Relaxed crystal structures

NaMoS2 (F-43m), relaxed in r2SCAN:
{"group": "F-43m", "cell": {"a": 10.25}, "sites": [["Na", "16e", 0.8863, 0.8863, 0.8863], ["Mo", "16e", 0.3969, 0.3969, 0.3969], ["S", "16e", 0.6254, 0.6254, 0.6254], ["S", "16e", 0.1417, 0.1417, 0.1417]]}

InMo4S8 (F-43m), relaxed in r2SCAN:
{"group": "F-43m", "cell": {"a": 9.938}, "sites": [["In", "4a", 0, 0, 0], ["Mo", "16e", 0.3989, 0.3989, 0.3989], ["S", "16e", 0.6313, 0.6313, 0.6313], ["S", "16e", 0.1407, 0.1407, 0.1407]]}

Na4CaMo2S6 (C2/m), relaxed in r2SCAN:
{"group": "C2/m", "cell": {"a": 6.863, "b": 11.998, "c": 7.379, "beta": 106.94}, "sites": [["Mo", "4i", 0.0465, 0, 0.1571], ["Na", "4g", 0, 0.333, 0], ["Na", "4h", 0, 0.1762, 0.5], ["Ca", "2d", 0, 0.5, 0.5], ["S", "4i", 0.7536, 0, 0.249], ["S", "8j", 0.2457, 0.1571, 0.2488]]}

Na3MoS3 (C2/m), relaxed in r2SCAN:
{"group": "C2/m", "cell": {"a": 8.236, "b": 11.746, "c": 7.677, "beta": 120.28}, "sites": [["Mo", "4i", 0.1146, 0, 0.1608], ["S", "4i", 0.3895, 0, 0.1505], ["S", "8j", 0.0792, 0.1604, 0.3074], ["Na", "4e", 0.25, 0.25, 0], ["Na", "4h", 0, 0.3405, 0.5], ["Na", "4i", 0.78, 0, 0.3067]]}

K4CaMo2S6 (C2), relaxed in r2SCAN:
{"group": "C2", "cell": {"a": 7.218, "b": 12.458, "c": 8.151, "beta": 107.04}, "sites": [["Mo", "4c", 0.0468, 0, 0.1418], ["Ca", "2a", 0, 0.3355, 0], ["K", "2a", 0, 0.6665, 0], ["K", "2b", 0, 0.1787, 0.5], ["K", "2b", 0, 0.5099, 0.5], ["K", "2b", 0, 0.8185, 0.5], ["S", "4c", 0.7667, 0.9851, 0.2241], ["S", "4c", 0.2057, 0.1627, 0.2183], ["S", "4c", 0.2511, 0.8533, 0.2218]]}

K4Ca4Mo2S9 (P-1), relaxed in r2SCAN:
{"group": "P-1", "cell": {"a": 7.214, "b": 7.236, "c": 11.351, "alpha": 107.55, "beta": 90.21, "gamma": 118.05}, "sites": [["Mo", "2i", 0.037, 0.0707, 0.1054], ["K", "2i", 0.3392, 0.6583, 0.0006], ["K", "2i", 0.4577, 0.5644, 0.3424], ["Ca", "2i", 0.782, 0.2411, 0.3555], ["Ca", "2i", 0.1311, 0.923, 0.3597], ["S", "2i", 0.3552, 0.0926, 0.173], ["S", "2i", 0.0341, 0.4038, 0.1703], ["S", "2i", 0.7699, 0.8304, 0.1822], ["S", "2i", 0.1302, 0.3198, 0.506], ["S", "1f", 0.5, 0, 0.5]]}

Ca5Mo2As4S2 (C2/m), relaxed in r2SCAN:
{"group": "C2/m", "cell": {"a": 7.095, "b": 12.257, "c": 7.682, "beta": 108.59}, "sites": [["Mo", "4i", 0.0419, 0, 0.1508], ["Ca", "4g", 0, 0.3367, 0], ["Ca", "4h", 0, 0.1713, 0.5], ["Ca", "2d", 0, 0.5, 0.5], ["S", "4i", 0.7541, 0, 0.2513], ["As", "8j", 0.2461, 0.1632, 0.2485]]}

Na4CaMo2S6 (C2), relaxed in r2SCAN:
{"group": "C2", "cell": {"a": 6.855, "b": 11.856, "c": 7.48, "beta": 107.52}, "sites": [["Mo", "4c", 0.0506, 0, 0.155], ["Ca", "2a", 0, 0.3346, 0], ["Na", "2a", 0, 0.6662, 0], ["Na", "2b", 0, 0.1764, 0.5], ["Na", "2b", 0, 0.5031, 0.5], ["Na", "2b", 0, 0.8227, 0.5], ["S", "4c", 0.7564, 0.996, 0.2435], ["S", "4c", 0.2362, 0.1646, 0.2418], ["S", "4c", 0.248, 0.8397, 0.2421]]}

SnMo4S8 (F-43m), relaxed in r2SCAN:
{"group": "F-43m", "cell": {"a": 9.932}, "sites": [["Sn", "4a", 0, 0, 0], ["Mo", "16e", 0.4003, 0.4003, 0.4003], ["S", "16e", 0.6319, 0.6319, 0.6319], ["S", "16e", 0.14, 0.14, 0.14]]}

KCaMoS3 (C2/m), relaxed in r2SCAN:
{"group": "C2/m", "cell": {"a": 6.857, "b": 11.937, "c": 8.344, "beta": 107.31}, "sites": [["Mo", "4i", 0.0518, 0, 0.1381], ["Ca", "4g", 0, 0.3345, 0], ["K", "4h", 0, 0.1766, 0.5], ["S", "4i", 0.7532, 0, 0.2129], ["S", "8j", 0.2361, 0.1645, 0.2096]]}
